Relaxed structures: Fm-3m Cu(110) on Pnma SrY2O4(001)

4 cells of Cu(110) on 1 of SrY2O4(001), with [001] along [010]; the film is strained by −0.7% and −4.6% in the plane and +3.4% along its normal. The learned potential PET-MAD placed the film on the substrate, for up to three pairs of terminations. DFT then relaxed up to 6 Å on each side of the interface, with the rest of the substrate held and the rest of the film rigid, and the same atoms of each slab alone.

The interface (Cu40O32Sr8Y16), relaxed in r2SCAN+rVV10:
96
Lattice="3.4038 0 0 0 10.0304 0 0 0 50.4" pbc="T T F"
O 0.852 9.714 7.333
O 2.553 2.806 7.919
Sr 0.849 7.52 8.087
Y 2.554 0.623 8.261
Y 0.851 3.994 8.471
O 2.548 5.667 8.568
O 2.552 8.536 9.59
O 0.85 1.187 9.954
O 0.85 4.256 10.617
Y 2.552 5.8 11.014
Y 0.851 9.237 11.025
Sr 2.552 2.4 11.407
O 0.849 7.079 11.817
O 2.553 9.882 12.259
O 2.553 4.866 13.057
O 0.851 2.122 13.542
Sr 2.553 7.5 13.847
Y 2.553 0.778 14.301
Y 0.851 4.243 14.315
O 0.851 9.28 14.707
O 0.851 6.284 15.397
O 2.553 3.746 15.862
O 2.553 0.751 16.552
Y 2.553 5.788 16.945
Y 0.851 9.252 16.959
Sr 0.851 2.53 17.413
O 2.553 7.908 17.718
O 0.851 5.164 18.203
O 0.851 0.149 19.001
O 2.553 2.893 19.486
Sr 0.851 7.545 19.791
Y 0.851 4.237 20.245
Y 2.553 0.772 20.259
O 2.553 5.766 20.652
O 2.553 8.762 21.342
O 0.851 1.269 21.807
O 0.851 4.264 22.497
Y 2.553 5.794 22.903
Y 0.851 9.258 22.889
Sr 2.553 2.485 23.357
O 0.851 7.137 23.662
O 2.553 9.882 24.147
O 2.529 4.826 24.889
O 0.862 2.086 25.419
Sr 2.543 7.511 25.731
Y 0.822 4.232 26.135
Y 2.578 0.786 26.212
O 0.881 9.295 26.661
O 0.798 6.255 27.176
O 2.521 3.707 27.652
O 2.615 0.762 28.521
Y 2.437 5.787 28.742
Y 0.932 9.237 28.882
Sr 0.898 2.618 29.212
O 2.636 7.911 29.35
O 0.712 4.976 29.871
Cu 2.955 7.761 31.4
Cu 2.978 0.253 31.606
Cu 3.125 5.12 31.567
Cu 2.985 2.663 31.846
Cu 1.269 8.966 32.745
Cu 1.335 6.475 32.766
Cu 1.284 1.405 32.898
Cu 1.336 3.951 32.942
Cu 3.004 7.716 34.047
Cu 3.018 5.228 34.128
Cu 2.991 0.167 34.184
Cu 3.01 2.691 34.275
Cu 1.304 6.473 35.424
Cu 1.298 8.947 35.426
Cu 1.3 1.423 35.488
Cu 1.305 3.969 35.496
Cu 3.003 5.22 36.747
Cu 3.002 7.712 36.728
Cu 3.002 0.175 36.77
Cu 3.001 2.695 36.79
Cu 1.3 1.443 38.064
Cu 1.3 3.95 38.064
Cu 1.3 6.458 38.064
Cu 1.3 8.965 38.064
Cu 3.001 0.189 39.344
Cu 3.001 2.697 39.344
Cu 3.001 5.204 39.344
Cu 3.001 7.712 39.344
Cu 1.299 1.444 40.625
Cu 1.299 3.952 40.625
Cu 1.299 6.459 40.625
Cu 1.299 8.967 40.625
Cu 3 0.188 41.942
Cu 3 2.696 41.942
Cu 3 5.203 41.942
Cu 3 7.711 41.942
Cu 1.298 1.441 43.15
Cu 1.298 3.949 43.15
Cu 1.298 6.456 43.15
Cu 1.298 8.964 43.15

The strained slab of Fm-3m Cu(110) alone (Cu40), relaxed in r2SCAN+rVV10:
40
Lattice="3.4038 0 0 0 10.0304 0 0 0 25.6" pbc="T T F"
Cu 2.987 0.191 7.01
Cu 2.987 2.699 7.01
Cu 2.987 5.206 7.01
Cu 2.987 7.714 7.01
Cu 1.285 1.445 8.214
Cu 1.285 3.953 8.214
Cu 1.285 6.46 8.214
Cu 1.285 8.968 8.214
Cu 2.987 0.191 9.549
Cu 2.987 2.699 9.549
Cu 2.987 5.207 9.549
Cu 2.987 7.714 9.549
Cu 1.286 1.445 10.839
Cu 1.286 3.953 10.839
Cu 1.286 6.46 10.839
Cu 1.286 8.968 10.839
Cu 2.988 0.191 12.142
Cu 2.988 2.699 12.142
Cu 2.988 5.206 12.142
Cu 2.988 7.714 12.142
Cu 1.286 1.445 13.442
Cu 1.286 3.953 13.442
Cu 1.286 6.46 13.442
Cu 1.286 8.968 13.442
Cu 2.987 0.191 14.722
Cu 2.987 2.699 14.722
Cu 2.987 5.207 14.722
Cu 2.987 7.714 14.722
Cu 1.285 1.446 16.003
Cu 1.285 3.954 16.003
Cu 1.285 6.462 16.003
Cu 1.285 8.969 16.003
Cu 2.986 0.19 17.321
Cu 2.986 2.698 17.321
Cu 2.986 5.205 17.321
Cu 2.986 7.713 17.321
Cu 1.284 1.443 18.529
Cu 1.284 3.951 18.529
Cu 1.284 6.459 18.529
Cu 1.284 8.966 18.529
